Relaxed structures from a DFT study of Al on Zr's site paired with one Zr vacancy in Al3Zr (I4/mmm)

They can include metastable forms and reference structures, such as a clean host or a free molecule. Learned potentials proposed many of the starting structures, and made any amorphous part.

A periodic cell (Al151Zr48), relaxed in r2SCAN:
199
Lattice="-10.004 10.004 -8.6122 -10.004 10.004 8.6122 10.004 10.004 -8.6122" pbc="T T T"
Al -1.957 18.071 -15.072
Al -2.012 20.101 -12.954
Al -2.011 16.022 -12.93
Al 2.014 16 -12.929
Al -4.01 18.017 -12.926
Al 0.008 18 -12.94
Al -4.091 22.012 -12.912
Al -4.012 16.008 -10.779
Al 0 16.006 -10.795
Al -4.045 20.012 -10.793
Al -2.038 21.84 -10.757
Zr -2.011 14.012 -10.651
Zr 6.009 13.991 -10.653
Zr -2.002 18.022 -10.688
Zr -6.018 13.989 -10.645
Zr 2.005 14.004 -10.648
Zr -6.034 17.984 -10.64
Zr -6.056 22.008 -10.647
Zr -6.008 26.011 -10.645
Al -2.004 20.057 -8.651
Al -3.953 22.022 -8.677
Al -8.062 10.007 -8.569
Al -0.005 10.011 -8.613
Al 4.001 10.006 -8.611
Al 8.085 10.012 -8.556
Al -9.989 11.962 -8.573
Al -6.031 11.993 -8.593
Al -2.008 12.009 -8.612
Al 1.992 12.008 -8.61
Al 6.026 11.997 -8.596
Al -8.066 13.979 -8.581
Al -4.014 14.005 -8.609
Al -0.007 14.012 -8.614
Al 4.006 14.001 -8.603
Al -6.027 15.992 -8.597
Al -2.01 16.017 -8.623
Al 1.998 16.009 -8.618
Al -8.019 17.988 -8.599
Al -3.999 18.023 -8.634
Al -0.01 18.025 -8.64
Al -5.996 20.016 -8.623
Al -8.013 22.011 -8.608
Al -5.995 24.003 -8.631
Al -8.016 26.036 -8.606
Al -10.014 15.93 -8.539
Al -10 28.109 -8.539
Zr -5.961 9.986 -6.575
Zr -2.008 10.003 -6.571
Zr 1.987 9.999 -6.573
Zr 5.955 9.992 -6.571
Al -11.922 11.992 -6.616
Zr -6.011 14.005 -6.561
Zr -2.012 14.015 -6.573
Zr 1.986 14.014 -6.575
Zr 5.975 13.975 -6.564
Zr -5.989 18.025 -6.58
Zr -2 18.012 -6.583
Zr -9.999 18.055 -6.571
Zr -10.006 22.018 -6.57
Zr -5.996 22.015 -6.579
Zr -10.004 25.996 -6.563
Al -8.027 8.04 -6.468
Al 3.991 7.997 -6.453
Al -8.019 11.945 -6.466
Al -9.848 13.948 -6.48
Al -3.989 20.023 -6.467
Al -3.994 7.992 -6.445
Al -0.007 8.003 -6.436
Al -4.003 12.01 -6.439
Al -0.011 12.008 -6.441
Al 3.974 12 -6.425
Al -11.91 15.887 -6.37
Al -8.028 16.014 -6.434
Al -4.009 16.012 -6.439
Al -0.008 16.013 -6.449
Al -12.012 20.014 -6.441
Al -7.995 20.023 -6.441
Al -12.012 24.017 -6.44
Al -7.996 24.012 -6.447
Al -9.961 10.07 -6.288
Al -3.996 5.995 -4.3
Al -0.005 5.993 -4.305
Al 3.995 5.996 -4.301
Al -6.001 7.995 -4.312
Al -2.001 7.996 -4.301
Al 1.981 7.993 -4.299
Al -7.964 10.019 -4.31
Al -3.999 10 -4.293
Al -0.014 10.001 -4.3
Al 3.977 9.989 -4.295
Al -6.028 12.011 -4.315
Al -2.008 12.009 -4.301
Al 1.98 12.008 -4.307
Zr -11.605 13.594 -4.296
Al -8.078 13.966 -4.301
Al -4.011 14.013 -4.3
Al -0.011 14.015 -4.304
Al 3.975 14.018 -4.289
Al -13.906 15.903 -4.306
Al -6.021 16.013 -4.305
Al -2.002 16.015 -4.305
Al 1.986 16.011 -4.301
Al -9.994 16.07 -4.316
Al -12.012 18.021 -4.322
Al -7.989 18.023 -4.312
Al -3.999 18.012 -4.304
Al 0 18.008 -4.312
Al -14.007 20.014 -4.307
Al -10.004 20.022 -4.303
Al -5.995 20.021 -4.304
Al -2.005 20.009 -4.312
Al -12.011 22.015 -4.303
Al -7.999 22.019 -4.306
Al -3.998 22.009 -4.303
Al -14.013 24.011 -4.301
Al -10.005 24.019 -4.302
Al -5.995 24.008 -4.3
Al -5.997 5.998 -2.159
Al -1.995 5.98 -2.16
Al -10.005 10.036 -2.214
Al -5.991 9.995 -2.164
Al -2.002 10.001 -2.157
Al 1.979 9.993 -2.165
Al -13.915 13.927 -2.238
Al -6 14.018 -2.175
Al -2.002 14.014 -2.164
Al 1.986 14.02 -2.168
Al -14.004 17.997 -2.193
Al -9.992 18.023 -2.187
Al -6.001 18.014 -2.155
Al -1.993 18.025 -2.158
Al -14.011 22.01 -2.168
Al -10.008 22.017 -2.165
Al -6.002 22.012 -2.17
Zr -0.003 3.998 -2.083
Al 1.982 5.98 -2.144
Zr -7.999 7.999 -2.055
Zr -7.986 12.006 -2.064
Zr 0.004 20.002 -2.091
Zr -3.98 7.984 -2.015
Zr -0.008 7.99 -2.03
Zr -4.004 12.009 -2.035
Zr -0.005 12.009 -2.041
Al -10.037 13.963 -1.964
Zr -11.979 16.028 -2.05
Zr -7.989 16.025 -2.035
Zr -3.987 16.027 -2.029
Zr -0.006 16.021 -2.042
Zr -16.005 20.011 -2.047
Zr -12.009 20.014 -2.038
Zr -7.999 20.02 -2.037
Zr -3.993 20.023 -2.034
Al -1.945 3.981 0.03
Al -3.969 5.973 0.022
Al -5.995 7.997 0.002
Al -1.986 7.978 0.022
Al -8.008 10.014 -0.021
Al -3.995 9.999 0.008
Al -0.001 10.01 -0.002
Al -10.04 11.993 -0.025
Al -5.999 12.004 -0.001
Al -2.003 12.012 0
Al -12.017 13.97 -0.014
Al -8.001 13.993 -0.008
Al -3.999 14.016 0.002
Al -0.004 14.018 -0.001
Al -13.987 15.982 -0.021
Al -10.012 16.001 -0.001
Al -6.002 16.012 -0.003
Al -1.988 16.037 0.013
Al -16.016 18.014 -0.004
Al -12.005 18.002 -0.006
Al -8.006 18.007 -0.007
Al -3.988 18.028 0.013
Al -14.006 20.009 -0.01
Zr -8.01 8.01 2.019
Zr -3.987 7.99 2.04
Zr -7.996 12 2.035
Zr -4.006 12.008 2.04
Zr -15.991 15.993 2.023
Zr -8.019 15.993 2.027
Zr -4.005 16.013 2.042
Al -10.009 10.015 2.149
Zr -12.005 12.005 2.06
Zr -12.005 16.01 2.054
Al -5.995 5.998 2.193
Al -5.994 9.996 2.173
Al -13.991 14 2.167
Al -10.016 13.993 2.154
Al -6.002 14.008 2.175
Al -5.979 7.98 4.306
Al -7.991 9.994 4.296
Al -9.998 12 4.295
Al -6.004 12 4.303
Al -12.006 14.003 4.308
Al -8.009 14 4.303
Al -8.004 8.012 6.459
Al -11.984 12.003 6.454
Al -8.021 11.993 6.452

A periodic cell (Al151Zr48), relaxed in r2SCAN:
199
Lattice="-10.004 10.004 -8.6122 -10.004 10.004 8.6122 10.004 10.004 -8.6122" pbc="T T T"
Al 1.836 18.161 -15.202
Al -1.93 18.025 -15.121
Al -3.996 22.009 -12.955
Al -1.992 15.991 -12.932
Al 2 16.003 -12.937
Al -3.983 17.989 -12.941
Al 0.025 17.968 -12.936
Al -2.043 20 -12.909
Al -3.993 15.997 -10.788
Al 0.009 15.989 -10.783
Al 3.995 16.005 -10.787
Al -4.005 19.995 -10.77
Al -4.029 24.025 -10.759
Zr -5.993 14.006 -10.68
Zr -1.994 13.994 -10.651
Zr 5.979 14.015 -10.683
Zr -1.987 18.001 -10.673
Zr -5.999 21.995 -10.657
Zr 2.009 13.99 -10.647
Zr -6.012 17.978 -10.645
Zr 2.003 17.997 -10.649
Zr -6.045 26.041 -10.636
Zr -8.522 10.407 -8.663
Al 0.01 10.003 -8.608
Al 4.064 10.011 -8.605
Al -5.992 11.992 -8.621
Al -2.007 11.995 -8.613
Al 2.019 11.994 -8.613
Al 6.167 12.007 -8.587
Al -8.093 13.849 -8.557
Al -4.007 13.998 -8.619
Al 0.007 13.993 -8.61
Al 4.023 13.984 -8.611
Al -9.977 15.896 -8.579
Al -6.03 15.966 -8.607
Al -1.998 15.997 -8.613
Al 2.014 15.993 -8.613
Al -8.017 17.967 -8.608
Al -4.003 17.986 -8.614
Al -0.001 17.992 -8.615
Al -6.007 19.988 -8.614
Al -2.005 19.999 -8.622
Al -7.999 21.992 -8.616
Al -4.007 22.004 -8.62
Al -6.017 24.017 -8.613
Al -8.051 26.015 -8.614
Al -10.369 12.363 -8.127
Zr -2.006 9.999 -6.572
Zr 2.027 10.001 -6.576
Zr 6.051 9.989 -6.574
Zr -5.983 14.002 -6.552
Zr -2.003 13.993 -6.575
Zr 2.022 13.984 -6.579
Zr -9.999 17.976 -6.562
Zr -6.01 17.981 -6.572
Zr -1.989 18.006 -6.557
Zr 1.995 18.007 -6.57
Zr -9.996 21.985 -6.57
Zr -6.001 21.997 -6.576
Zr -6.046 26.038 -6.584
Al -4.039 8.017 -6.457
Zr -6.024 10.039 -6.54
Al -4.008 12.002 -6.464
Al 4.063 11.991 -6.457
Al -8.053 15.903 -6.472
Al -12.026 15.999 -6.479
Al -4.009 19.994 -6.465
Al -4.022 24.022 -6.464
Zr -10.011 25.942 -6.545
Al 0.004 8.006 -6.44
Al 4.033 8.005 -6.449
Al 0.009 11.993 -6.44
Al -3.997 16.001 -6.437
Al 0.008 15.988 -6.437
Al 3.997 16.007 -6.44
Al -11.998 19.99 -6.44
Al -7.997 19.985 -6.437
Al -12.002 23.983 -6.439
Al -7.997 23.995 -6.444
Al -10.112 10.13 -6.291
Al -8.142 12.082 -6.331
Al -10.171 14.067 -6.156
Al -4.016 6.015 -4.317
Al 0 5.996 -4.316
Al 4.016 5.998 -4.313
Al -6.028 7.999 -4.325
Al -2.004 8.003 -4.316
Al 2.013 7.994 -4.312
Al -7.955 9.993 -4.28
Al -4.01 9.999 -4.312
Al 0.01 9.993 -4.309
Al 4.024 9.991 -4.319
Al -5.995 12.004 -4.306
Al -1.995 11.989 -4.309
Al 2.021 11.989 -4.314
Al -7.951 14.027 -4.281
Al -3.996 13.99 -4.299
Al 0.012 13.987 -4.317
Al 4.005 14.002 -4.307
Al -14.031 16.036 -4.301
Al -5.988 16.012 -4.303
Al -1.999 15.99 -4.295
Al 2.007 15.997 -4.293
Al -9.999 16.061 -4.252
Al -12.017 18.011 -4.305
Al -7.982 17.997 -4.306
Al -3.986 17.996 -4.285
Al 0.016 17.966 -4.287
Al -14.011 20.006 -4.3
Al -9.995 19.991 -4.299
Al -5.98 19.998 -4.299
Al -2.04 20.007 -4.329
Al -11.997 21.993 -4.307
Al -7.99 21.992 -4.3
Al -4.015 22.019 -4.309
Al -13.992 24.002 -4.307
Al -9.995 23.991 -4.303
Al -6.012 24.01 -4.308
Al -10.004 12.014 -4.238
Al -12.094 14.054 -4.242
Al -1.994 5.989 -2.183
Al 1.991 5.965 -2.152
Al -9.996 9.995 -2.181
Al -5.995 9.993 -2.175
Al -1.99 9.988 -2.17
Al 2.007 9.986 -2.176
Al -10.005 14.027 -2.17
Al -5.983 14.005 -2.163
Al -2 13.979 -2.173
Al 2.013 13.989 -2.173
Al -5.974 18.009 -2.153
Al -9.996 21.996 -2.168
Al -5.983 22 -2.159
Zr 0.005 3.963 -2.077
Zr 0.01 7.983 -2.057
Zr -12 12.009 -2.072
Zr -0.002 15.937 -2.075
Al -14.031 18.015 -2.143
Al -9.997 18.02 -2.15
Al -1.934 18.007 -2.126
Zr -15.997 20.028 -2.085
Al -14.001 22.014 -2.149
Zr -3.989 7.989 -2.036
Zr -7.999 12.008 -2.041
Zr -3.989 11.989 -2.033
Zr 0.009 11.989 -2.046
Zr -12.018 16.024 -2.036
Zr -7.989 16.018 -2.034
Zr -3.979 16.005 -2.03
Al 1.87 18.118 -2.032
Zr -12.008 20.004 -2.038
Zr -7.979 20.003 -2.033
Zr -3.958 20.015 -2.039
Al -2.04 4.17 -0.029
Al -4.046 6.003 0.003
Al -6.004 8.008 -0.003
Al -1.984 7.952 -0.002
Al -8.005 9.997 -0.008
Al -3.977 9.99 -0.004
Al 0.005 9.974 -0.005
Al -10.012 12.01 -0.01
Al -5.992 11.994 -0.005
Al -1.989 11.986 -0.004
Al -12.028 14.018 -0.006
Al -7.994 14.015 -0.006
Al -3.987 13.999 -0.003
Al 0.004 13.98 -0.002
Al -14.05 16.046 0.002
Al -10.005 16.022 -0.001
Al -5.978 16.017 -0.003
Al -1.96 16.016 -0.006
Al -12.014 18.018 0.001
Al -7.979 18.014 0.002
Al -3.926 18.028 0
Al -0.002 18.013 -0.016
Al -16.197 18.118 0.003
Al -14.04 19.999 0.002
Al -1.741 20.034 -0.031
Zr -4.003 4.014 2.049
Zr -4.003 8.005 2.037
Zr -12.007 12.008 2.029
Zr -8.006 12.007 2.015
Zr -3.989 11.993 2.03
Zr -12.02 16.018 2.026
Zr -7.995 16.013 2.023
Zr -3.976 16.003 2.028
Al -10.006 14.021 2.144
Al -10.005 10.004 2.156
Al -5.999 10.001 2.162
Al -5.989 14.006 2.151
Al -10.029 12.06 4.24
Al -6.023 7.998 4.322
Al -7.953 9.972 4.252
Al -5.963 12.018 4.281
Al -12.026 14.026 4.289
Al -7.983 14.036 4.278
Al -10.057 10.1 6.24
Al -7.989 11.987 6.197
Al -12.006 12.024 6.416

A periodic cell (Al151Zr48), relaxed in r2SCAN:
199
Lattice="-10.004 10.004 -8.6122 -10.004 10.004 8.6122 10.004 10.004 -8.6122" pbc="T T T"
Al 1.877 18.114 -15.195
Al -1.922 18.021 -15.098
Al 0.029 17.975 -12.952
Al -1.99 15.991 -12.935
Al 2.012 15.993 -12.938
Al -3.986 17.987 -12.934
Al -2.04 19.997 -12.914
Al -4.029 22.003 -12.919
Al -3.99 15.998 -10.784
Al 0.013 15.988 -10.787
Al 4.012 15.989 -10.787
Al -4.001 19.991 -10.763
Al -4.022 24.013 -10.762
Zr -5.985 14.011 -10.679
Zr -1.991 13.993 -10.655
Zr 2.011 13.983 -10.651
Zr 6.015 13.98 -10.669
Zr -1.986 17.998 -10.673
Zr 2.009 17.993 -10.659
Zr -6.005 17.986 -10.648
Zr -6.002 21.991 -10.649
Zr -6.038 26.026 -10.643
Zr -8.461 10.304 -8.711
Al 4.05 10.006 -8.61
Al 8.27 10.041 -8.589
Al -6.026 11.992 -8.611
Al -2.002 11.992 -8.618
Al 2.015 11.99 -8.614
Al 6.109 12.004 -8.589
Al -8.036 13.933 -8.572
Al -4 13.993 -8.622
Al 0.007 13.991 -8.615
Al 4.013 13.981 -8.628
Al -9.982 15.897 -8.56
Al -6.002 15.986 -8.609
Al -1.992 15.997 -8.618
Al 2.011 15.992 -8.617
Al -8.007 17.972 -8.607
Al -3.992 17.994 -8.615
Al 0.006 17.993 -8.618
Al -6.001 19.992 -8.61
Al -1.993 20 -8.619
Al -7.996 21.991 -8.613
Al -3.999 22.001 -8.616
Al -6.007 24.009 -8.611
Al -8.038 26.004 -8.618
Al -10.004 27.999 -8.593
Al -10.192 12.347 -8.288
Zr -6.01 10.019 -6.553
Zr -2.003 9.993 -6.579
Zr 2.017 9.989 -6.579
Zr 6.034 9.996 -6.569
Zr -5.959 14.026 -6.554
Zr -1.999 13.991 -6.58
Zr 2.009 13.987 -6.581
Zr 5.947 14.025 -6.554
Zr -9.99 17.997 -6.566
Zr -5.991 17.998 -6.571
Zr -1.983 18.006 -6.569
Zr 1.995 18.008 -6.572
Zr -9.996 21.983 -6.571
Zr -5.99 21.993 -6.573
Zr -10.003 25.932 -6.552
Zr -6.03 26.024 -6.583
Al -4.024 8.004 -6.462
Al -4.002 11.998 -6.47
Al -11.984 15.964 -6.487
Al -8.014 15.957 -6.464
Al -4.007 24.012 -6.452
Al 0.005 7.998 -6.446
Al 4.029 7.998 -6.445
Al 0.006 11.989 -6.443
Al 4.012 11.985 -6.445
Al -12.018 12.084 -6.356
Al -8.053 12.06 -6.424
Al -3.98 16.01 -6.437
Al 0.007 15.992 -6.421
Al 3.984 16.012 -6.439
Al -12.001 19.988 -6.444
Al -7.989 19.992 -6.437
Al -3.986 19.998 -6.417
Al 0.002 20.001 -6.384
Al -12.003 23.981 -6.443
Al -7.989 23.986 -6.439
Al -10.008 10.124 -6.319
Al -10.018 14.037 -6.216
Al -3.997 5.999 -4.312
Al 0 5.997 -4.317
Al 4.018 5.999 -4.315
Al -6.015 7.981 -4.324
Al -2.001 7.994 -4.315
Al 2.009 7.989 -4.312
Al -7.934 9.987 -4.285
Al -4.005 9.992 -4.317
Al 0.007 9.988 -4.31
Al 4.015 9.985 -4.309
Al -9.986 12.011 -4.285
Al -5.992 12.008 -4.317
Al -1.995 11.985 -4.312
Al 2.009 11.985 -4.312
Al -12.073 14.024 -4.292
Al -7.928 14.023 -4.299
Al -3.987 13.995 -4.299
Al 0.007 13.987 -4.315
Al 3.991 14.001 -4.298
Al -14.024 16.022 -4.307
Al -9.983 16.048 -4.287
Al -5.973 16.024 -4.301
Al -1.996 15.996 -4.297
Al 1.999 15.999 -4.291
Al -12.01 18 -4.313
Al -7.972 18.006 -4.308
Al -3.967 18.006 -4.282
Al 0.005 17.972 -4.281
Al -14.006 19.997 -4.298
Al -9.993 19.991 -4.301
Al -5.97 20.002 -4.295
Al -1.988 20 -4.277
Al -11.999 21.991 -4.307
Al -7.984 21.99 -4.303
Al -3.978 22.007 -4.292
Al -13.99 24.002 -4.31
Al -9.992 23.987 -4.304
Al -5.995 23.995 -4.305
Al -1.99 5.974 -2.164
Al 2.003 5.977 -2.157
Al -9.99 9.993 -2.181
Al -5.991 9.989 -2.168
Al -1.99 9.983 -2.171
Al 2.005 9.984 -2.17
Al -9.995 14.014 -2.171
Al -5.974 14.01 -2.156
Al -1.999 13.983 -2.175
Al 2.007 13.985 -2.169
Al -9.994 18.011 -2.165
Al -5.961 18.012 -2.158
Al -14.002 22.011 -2.151
Al -9.994 21.993 -2.172
Al -5.973 21.995 -2.164
Zr 0.02 3.992 -2.084
Zr 0.01 7.981 -2.053
Zr -11.998 12.001 -2.064
Zr -7.992 12.005 -2.05
Zr -0.005 15.94 -2.07
Zr -12.008 16.005 -2.053
Al -14.023 18.003 -2.149
Al -1.852 18.099 -2.131
Al 1.864 18.094 -2.071
Zr -16.004 20.019 -2.083
Zr -3.983 7.984 -2.035
Zr -3.987 11.986 -2.038
Zr 0.007 11.985 -2.047
Zr -7.986 16.014 -2.044
Zr -3.96 16.019 -2.029
Zr -12.007 19.999 -2.04
Zr -7.978 20.002 -2.035
Zr -3.946 20.018 -2.024
Al -2.013 4.103 0.029
Al -4.021 5.99 -0.006
Al -5.999 7.999 -0.003
Al -1.979 7.954 0.002
Al -8.002 9.997 -0.005
Al -3.98 9.985 -0.002
Al 0.007 9.977 -0.006
Al -10 12.004 -0.008
Al -5.993 11.992 -0.004
Al -1.99 11.982 -0.004
Al -12.016 14.009 -0.009
Al -7.988 14.005 -0.005
Al -3.987 13.997 -0.006
Al 0.003 13.975 -0.004
Al -14.037 16.029 -0.004
Al -10.001 16.009 -0.007
Al -5.973 16.014 -0.007
Al -1.957 16.017 -0.003
Al -12.008 18.006 -0.007
Al -7.982 18.006 -0.005
Al -3.904 18.029 -0.001
Al -16.171 18.088 -0.011
Al -14.035 19.999 -0.003
Al -9.996 19.999 -0.002
Zr -3.997 7.99 2.036
Zr -11.993 12 2.031
Zr -8.006 11.993 2.037
Zr -3.995 11.988 2.033
Zr -12.013 16.01 2.023
Zr -7.993 16.006 2.022
Zr -3.979 16.001 2.028
Al -6.001 9.99 2.186
Al -10.004 14.007 2.175
Al -5.99 14 2.154
Al -6.021 7.992 4.321
Al -7.994 9.958 4.31
Al -10.03 12.024 4.296
Al -5.963 12.013 4.29
Al -12.012 14.007 4.304
Al -7.979 14.037 4.278
Al -7.999 11.998 6.205
Al -11.838 11.891 6.486

A periodic cell (Al151Zr48), relaxed in r2SCAN:
199
Lattice="-10.004 10.004 -8.6122 -10.004 10.004 8.6122 10.004 10.004 -8.6122" pbc="T T T"
Al -1.881 18.105 -15.085
Al -1.999 16 -12.923
Al 2.022 16 -12.923
Al -3.989 17.98 -12.92
Al 0.011 17.984 -12.935
Al -2.013 19.994 -12.944
Al -3.993 21.992 -12.924
Al -3.999 15.988 -10.763
Al 0.012 15.993 -10.803
Al -3.997 19.989 -10.797
Al 0.012 19.985 -10.841
Al -4 24.002 -10.776
Zr -6.006 13.982 -10.651
Zr -1.994 17.988 -10.659
Zr 2.017 17.989 -10.659
Zr -1.99 21.994 -10.676
Zr -1.995 13.989 -10.646
Zr 2.018 13.989 -10.646
Zr -6.01 17.978 -10.636
Zr -6.001 21.995 -10.644
Zr -6.009 26.015 -10.64
Al -8.082 10.014 -8.562
Al 8.105 10.014 -8.563
Al -9.993 12.004 -8.578
Al -6.035 11.993 -8.592
Al -1.997 11.993 -8.608
Al 2.02 11.993 -8.608
Al 6.058 11.993 -8.592
Al -4.007 13.987 -8.608
Al 0.011 13.993 -8.609
Al 4.03 13.987 -8.608
Al -9.993 15.91 -8.552
Al -6.021 15.968 -8.596
Al -1.998 15.989 -8.614
Al 2.021 15.989 -8.614
Al -8.013 17.97 -8.6
Al -4.001 17.983 -8.612
Al 0.012 17.988 -8.621
Al -9.993 19.994 -8.616
Al -5.999 19.99 -8.609
Al -1.995 19.993 -8.626
Al -7.994 22 -8.61
Al -3.998 21.999 -8.62
Al -9.993 24.004 -8.613
Al -5.999 24.007 -8.607
Al -8.011 26.023 -8.604
Al -9.993 28.062 -8.584
Al -8.095 13.965 -8.548
Zr -5.995 9.991 -6.567
Zr -1.994 9.99 -6.572
Zr 2.017 9.99 -6.572
Zr 6.018 9.991 -6.567
Zr -5.994 13.979 -6.558
Zr -1.994 13.992 -6.568
Zr 2.018 13.992 -6.568
Zr 6.017 13.979 -6.558
Zr -9.993 18.025 -6.561
Zr -5.998 17.99 -6.568
Zr -1.991 17.995 -6.583
Zr -9.992 21.998 -6.569
Zr -5.99 21.998 -6.57
Zr -9.993 26 -6.563
Al -8.1 8.101 -6.472
Al -11.881 11.913 -6.484
Al -8.104 11.914 -6.484
Al -11.924 15.934 -6.464
Al -8.061 15.934 -6.464
Al -3.998 7.99 -6.436
Al 0.012 7.991 -6.444
Al 4.021 7.99 -6.436
Al -3.997 11.989 -6.434
Al 0.011 11.992 -6.435
Al 4.02 11.989 -6.434
Al -3.999 15.992 -6.441
Al 0.011 15.994 -6.442
Al -12 19.999 -6.436
Al -7.985 19.999 -6.436
Al -3.993 19.994 -6.442
Al -11.994 24.006 -6.434
Al -7.991 24.006 -6.434
Al -9.993 13.888 -6.33
Al -3.985 5.985 -4.299
Al 0.011 5.991 -4.311
Al 4.008 5.985 -4.299
Al -5.992 7.976 -4.308
Al -1.985 7.985 -4.301
Al 2.007 7.985 -4.301
Al -7.968 9.99 -4.331
Al -3.989 9.986 -4.296
Al 0.011 9.989 -4.302
Al 4.012 9.986 -4.296
Al -9.993 11.943 -4.336
Al -5.988 11.989 -4.312
Al -1.988 11.991 -4.301
Al 2.01 11.991 -4.301
Al -12.038 13.979 -4.317
Al -7.947 13.979 -4.317
Al -3.992 13.995 -4.294
Al 0.012 13.995 -4.3
Al 4.015 13.995 -4.294
Al -13.994 16.006 -4.307
Al -9.993 16.011 -4.331
Al -5.991 16.005 -4.307
Al -1.987 15.997 -4.303
Al 2.01 15.997 -4.303
Al -12.002 17.998 -4.312
Al -7.983 17.998 -4.312
Al -3.986 18 -4.301
Al 0.012 17.993 -4.311
Al -14.002 20.001 -4.296
Al -9.993 19.998 -4.297
Al -5.983 20 -4.296
Al -1.99 19.999 -4.311
Al -11.999 21.999 -4.299
Al -7.986 21.999 -4.299
Al -3.986 22 -4.304
Al -13.999 23.999 -4.297
Al -9.992 24.002 -4.299
Al -5.986 23.999 -4.297
Al -5.982 5.984 -2.15
Al -5.984 9.985 -2.185
Al -1.985 9.988 -2.161
Al 2.008 9.988 -2.161
Al -9.993 13.991 -2.216
Al -5.981 13.998 -2.165
Al -1.986 13.997 -2.16
Al 2.009 13.997 -2.16
Al -14.003 18.003 -2.157
Al -9.993 18.002 -2.18
Al -5.983 18.003 -2.157
Al -1.975 18.009 -2.154
Al -14.003 21.998 -2.159
Al -9.992 21.998 -2.162
Al -5.982 21.998 -2.159
Zr 0.012 3.993 -2.101
Al -1.973 5.975 -2.146
Al 1.996 5.975 -2.146
Zr -7.991 11.99 -2.064
Zr -11.996 15.999 -2.056
Zr -7.989 15.999 -2.057
Zr 0.012 19.993 -2.084
Zr -3.975 3.978 -2.038
Zr -3.971 7.974 -2.024
Zr 0.011 7.991 -2.048
Zr -3.98 11.991 -2.032
Zr 0.011 11.992 -2.039
Zr -3.972 16.011 -2.028
Zr 0.012 15.994 -2.05
Zr -16.01 20.011 -2.035
Zr -11.998 20.003 -2.034
Zr -7.987 20.003 -2.034
Zr -3.975 20.011 -2.036
Al -3.96 5.964 0.016
Al -5.98 7.979 0
Al -1.968 7.966 0.012
Al -7.986 9.989 -0.014
Al -3.982 9.986 0.004
Al -9.992 11.994 -0.02
Al -5.983 11.995 -0.008
Al -1.987 11.996 0.002
Al -11.999 13.997 -0.017
Al -7.986 13.997 -0.017
Al -3.982 14.003 0.005
Al -14.005 16.003 -0.001
Al -9.993 15.997 -0.014
Al -5.98 16.003 -0.001
Al -1.97 16.02 0.009
Al -16.026 18.016 0.009
Al -12 17.998 -0.006
Al -7.985 17.998 -0.006
Al -3.959 18.016 0.009
Al -14.007 20.002 0
Al -9.993 19.997 0.002
Al -5.978 20.002 -0.001
Al -1.887 3.961 0.064
Zr -7.99 7.991 2.029
Zr -3.983 7.986 2.044
Zr -11.995 11.995 2.015
Zr -7.99 11.995 2.015
Zr -3.991 11.994 2.042
Zr -16.01 16.01 2.044
Zr -11.993 15.995 2.027
Zr -7.992 15.994 2.027
Zr -3.975 16.01 2.044
Al -5.982 5.988 2.172
Al -9.993 9.993 2.155
Al -5.988 9.99 2.17
Al -14.001 14.001 2.165
Al -9.993 13.993 2.151
Al -5.985 14.001 2.165
Al -5.995 7.996 4.311
Al -7.991 9.995 4.301
Al -9.992 11.995 4.287
Al -5.995 11.996 4.308
Al -11.995 13.994 4.296
Al -7.99 13.994 4.296
Al -8.006 8.005 6.458
Al -11.966 11.995 6.457
Al -8.019 11.995 6.457
